Relaxed crystal structures

YPb2 (Cmcm), relaxed in PBE:
{"group": "Cmcm", "cell": {"a": 4.563, "b": 16.799, "c": 4.548}, "sites": [["Y", "4c", 0, 0.0949, 0.25], ["Pb", "4c", 0, 0.4321, 0.25], ["Pb", "4c", 0, 0.7474, 0.25]]}

Y5Pb3 (P63/mcm), relaxed in PBE:
{"group": "P6_3/mcm", "cell": {"a": 9.072, "c": 6.658}, "sites": [["Y", "4d", "1/3", "2/3", 0], ["Y", "6g", 0.2377, 0, 0.25], ["Pb", "6g", 0.6055, 0, 0.25]]}

Ca2Y3Pb3 (P63/mcm), relaxed in PBE:
{"group": "P6_3/mcm", "cell": {"a": 9.16, "c": 6.748}, "sites": [["Ca", "4d", "1/3", "2/3", 0], ["Y", "6g", 0.2485, 0, 0.25], ["Pb", "6g", 0.6108, 0, 0.25]]}

YMgPb (I4/mmm), relaxed in PBE:
{"group": "I4/mmm", "cell": {"a": 4.464, "c": 16.104}, "sites": [["Y", "4e", 0, 0, 0.3361], ["Mg", "4c", 0, 0.5, 0], ["Pb", "4e", 0, 0, 0.1385]]}

BaYPb (I4/mmm), relaxed in PBE:
{"group": "I4/mmm", "cell": {"a": 4.992, "c": 18.557}, "sites": [["Ba", "4e", 0, 0, 0.326], ["Y", "4c", 0, 0.5, 0], ["Pb", "4e", 0, 0, 0.1184]]}

CaYPb (I4/mmm), relaxed in PBE:
{"group": "I4/mmm", "cell": {"a": 4.777, "c": 17.027}, "sites": [["Ca", "4e", 0, 0, 0.3245], ["Y", "4c", 0, 0.5, 0], ["Pb", "4e", 0, 0, 0.1314]]}

CsY2Pb2 (I4/mmm), relaxed in PBE:
{"group": "I4/mmm", "cell": {"a": 5.497, "c": 13.559}, "sites": [["Cs", "2a", 0, 0, 0], ["Y", "4d", 0, 0.5, 0.25], ["Pb", "4e", 0, 0, 0.3693]]}

BaY2Pb2 (I4/mmm), relaxed in PBE:
{"group": "I4/mmm", "cell": {"a": 5.153, "c": 13.878}, "sites": [["Ba", "2a", 0, 0, 0], ["Y", "4d", 0, 0.5, 0.25], ["Pb", "4e", 0, 0, 0.3831]]}

Y5CuPb3 (P63/mcm), relaxed in PBE:
{"group": "P6_3/mcm", "cell": {"a": 9.213, "c": 6.701}, "sites": [["Y", "4d", "1/3", "2/3", 0], ["Y", "6g", 0.2536, 0, 0.25], ["Pb", "6g", 0.6107, 0, 0.25], ["Cu", "2b", 0, 0, 0]]}

BaYPb (P4/nmm), relaxed in PBE:
{"group": "P4/nmm", "origin": 2, "cell": {"a": 5.082, "c": 9.011}, "sites": [["Y", "2a", 0.75, 0.25, 0], ["Ba", "2c", 0.25, 0.25, 0.3506], ["Pb", "2c", 0.25, 0.25, 0.7706]]}

Ba4Y3Pb4 (P-42m), relaxed in PBE:
{"group": "P-42m", "cell": {"a": 7.39, "c": 8.289}, "sites": [["Y", "1d", 0.5, 0.5, 0], ["Y", "2e", 0.5, 0, 0], ["Ba", "4n", 0.2389, 0.2389, 0.3449], ["Pb", "4n", 0.2509, 0.2509, 0.7819]]}

BaY3Pb2 (P4/nmm), relaxed in PBE:
{"group": "P4/nmm", "origin": 2, "cell": {"a": 4.807, "c": 17.749}, "sites": [["Ba", "2c", 0.25, 0.25, 0.0781], ["Pb", "2c", 0.25, 0.25, 0.8594], ["Y", "4f", 0.75, 0.25, 0.2662], ["Pb", "2c", 0.25, 0.25, 0.6045], ["Y", "2c", 0.25, 0.25, 0.4265]]}

BaYPb (Pnma), relaxed in PBE:
{"group": "Pnma", "cell": {"a": 9.148, "b": 5.193, "c": 9.481}, "sites": [["Ba", "4c", 0.0189, 0.25, 0.6644], ["Y", "4c", 0.1327, 0.25, 0.0629], ["Pb", "4c", 0.2862, 0.25, 0.3756]]}
